Relaxed crystal structures

Ti2CAs (P63/mmc), relaxed in r2SCAN:
{"group": "P6_3/mmc", "cell": {"a": 3.204, "c": 11.931}, "sites": [["Ti", "4f", "1/3", "2/3", 0.5951], ["C", "2a", 0, 0, 0], ["As", "2c", "1/3", "2/3", 0.25]]}

CaTi16C8As7 (P-6m2), relaxed in r2SCAN:
{"group": "P-6m2", "cell": {"a": 6.4, "c": 12.214}, "sites": [["Ca", "1a", 0, 0, 0], ["Ti", "2g", 0, 0, 0.3463], ["Ti", "2h", "1/3", "2/3", 0.1598], ["Ti", "6n", 0.4979, 0.5021, 0.3502], ["Ti", "6n", 0.826, 0.174, 0.1687], ["C", "2i", "2/3", "1/3", 0.2599], ["C", "6n", 0.1679, 0.8321, 0.2545], ["As", "1d", "1/3", "2/3", 0.5], ["As", "3j", 0.5028, 0.4972, 0], ["As", "3k", 0.8346, 0.1654, 0.5]]}

Ti16MnC8As7 (P-6m2), relaxed in r2SCAN:
{"group": "P-6m2", "cell": {"a": 6.324, "c": 12.312}, "sites": [["Ti", "2g", 0, 0, 0.3487], ["Ti", "2h", "1/3", "2/3", 0.1614], ["Ti", "6n", 0.4993, 0.5007, 0.3488], ["Ti", "6n", 0.8334, 0.1666, 0.1648], ["Mn", "1a", 0, 0, 0], ["C", "2i", "2/3", "1/3", 0.2549], ["C", "6n", 0.1678, 0.8322, 0.2556], ["As", "1d", "1/3", "2/3", 0.5], ["As", "3j", 0.5012, 0.4988, 0], ["As", "3k", 0.8334, 0.1666, 0.5]]}

Ti16MnC8As7 (P-6m2), no spin, relaxed in r2SCAN:
{"group": "P-6m2", "cell": {"a": 6.331, "c": 12.107}, "sites": [["Ti", "2g", 0, 0, 0.3474], ["Ti", "2h", "1/3", "2/3", 0.1583], ["Ti", "6n", 0.4999, 0.5001, 0.3464], ["Ti", "6n", 0.8371, 0.1629, 0.1566], ["Mn", "1a", 0, 0, 0], ["C", "2i", "2/3", "1/3", 0.2508], ["C", "6n", 0.168, 0.832, 0.2526], ["As", "1d", "1/3", "2/3", 0.5], ["As", "3j", 0.4999, 0.5001, 0], ["As", "3k", 0.8333, 0.1667, 0.5]]}

Ti16MnC8As7 (P-6m2), relaxed in PBEsol:
{"group": "P-6m2", "cell": {"a": 6.231, "c": 12.286}, "sites": [["Ti", "2g", 0, 0, 0.3466], ["Ti", "2h", "1/3", "2/3", 0.1598], ["Ti", "6n", 0.4995, 0.5005, 0.3466], ["Ti", "6n", 0.8339, 0.1661, 0.1619], ["Mn", "1a", 0, 0, 0], ["C", "2i", "2/3", "1/3", 0.253], ["C", "6n", 0.1676, 0.8324, 0.2536], ["As", "1d", "1/3", "2/3", 0.5], ["As", "3j", 0.5013, 0.4987, 0], ["As", "3k", 0.8338, 0.1662, 0.5]]}

Ti16ReC8As7 (P-6m2), relaxed in r2SCAN:
{"group": "P-6m2", "cell": {"a": 6.342, "c": 12.16}, "sites": [["Ti", "2g", 0, 0, 0.3482], ["Ti", "2h", "1/3", "2/3", 0.1593], ["Ti", "6n", 0.4996, 0.5004, 0.3474], ["Ti", "6n", 0.8358, 0.1642, 0.1594], ["Re", "1a", 0, 0, 0], ["C", "2i", "2/3", "1/3", 0.2531], ["C", "6n", 0.1682, 0.8318, 0.2538], ["As", "1d", "1/3", "2/3", 0.5], ["As", "3j", 0.5, 0.5, 0], ["As", "3k", 0.8336, 0.1664, 0.5]]}

Ti16C8BiAs7 (P-6m2), relaxed in r2SCAN:
{"group": "P-6m2", "cell": {"a": 6.413, "c": 12.172}, "sites": [["Ti", "2g", 0, 0, 0.3473], ["Ti", "2h", "1/3", "2/3", 0.1591], ["Ti", "6n", 0.4987, 0.5013, 0.3491], ["Ti", "6n", 0.8278, 0.1722, 0.1655], ["C", "2i", "2/3", "1/3", 0.258], ["C", "6n", 0.167, 0.833, 0.2543], ["Bi", "1a", 0, 0, 0], ["As", "1d", "1/3", "2/3", 0.5], ["As", "3j", 0.5012, 0.4988, 0], ["As", "3k", 0.8341, 0.1659, 0.5]]}

LiTi16C8As7 (P-6m2), relaxed in r2SCAN:
{"group": "P-6m2", "cell": {"a": 6.345, "c": 12.202}, "sites": [["Li", "1a", 0, 0, 0], ["Ti", "2g", 0, 0, 0.3462], ["Ti", "2h", "1/3", "2/3", 0.1597], ["Ti", "6n", 0.4991, 0.5009, 0.3479], ["Ti", "6n", 0.8316, 0.1684, 0.1633], ["C", "2i", "2/3", "1/3", 0.2533], ["C", "6n", 0.1678, 0.8322, 0.253], ["As", "1d", "1/3", "2/3", 0.5], ["As", "3j", 0.5017, 0.4983, 0], ["As", "3k", 0.834, 0.166, 0.5]]}

Ti16SiC8As7 (P-6m2), relaxed in r2SCAN:
{"group": "P-6m2", "cell": {"a": 6.362, "c": 12.06}, "sites": [["Ti", "2g", 0, 0, 0.346], ["Ti", "2h", "1/3", "2/3", 0.1569], ["Ti", "6n", 0.4997, 0.5003, 0.3464], ["Ti", "6n", 0.833, 0.167, 0.1577], ["Si", "1a", 0, 0, 0], ["C", "2i", "2/3", "1/3", 0.2517], ["C", "6n", 0.1667, 0.8333, 0.2517], ["As", "1d", "1/3", "2/3", 0.5], ["As", "3j", 0.4997, 0.5003, 0], ["As", "3k", 0.8332, 0.1668, 0.5]]}

Ti16OsC8As7 (P-6m2), relaxed in r2SCAN:
{"group": "P-6m2", "cell": {"a": 6.333, "c": 12.189}, "sites": [["Ti", "2g", 0, 0, 0.3488], ["Ti", "2h", "1/3", "2/3", 0.1601], ["Ti", "6n", 0.4998, 0.5002, 0.3475], ["Ti", "6n", 0.8367, 0.1633, 0.1599], ["Os", "1a", 0, 0, 0], ["C", "2i", "2/3", "1/3", 0.2524], ["C", "6n", 0.168, 0.832, 0.2538], ["As", "1d", "1/3", "2/3", 0.5], ["As", "3j", 0.5001, 0.4999, 0], ["As", "3k", 0.8335, 0.1665, 0.5]]}

Ti16CoC8As7 (Amm2), relaxed in r2SCAN:
{"group": "Amm2", "cell": {"a": 12.102, "b": 6.38, "c": 10.963}, "sites": [["Ti", "4c", 0.1585, 0, 0], ["Ti", "4c", 0.1585, 0, 0.4971], ["Ti", "4c", 0.3469, 0, 0.1655], ["Ti", "4c", 0.3473, 0, 0.6657], ["Ti", "8f", 0.1606, 0.2498, 0.748], ["Ti", "8f", 0.3469, 0.2499, 0.9157], ["Co", "2a", 0, 0, 0.2623], ["C", "4c", 0.2522, 0, 0.8335], ["C", "4c", 0.2549, 0, 0.3322], ["C", "8f", 0.2516, 0.249, 0.582], ["As", "2a", 0, 0, 0.6652], ["As", "2b", 0.5, 0, 0.499], ["As", "2b", 0.5, 0, 0.9984], ["As", "4d", 0, 0.2438, 0.9191], ["As", "4e", 0.5, 0.2498, 0.2484]]}
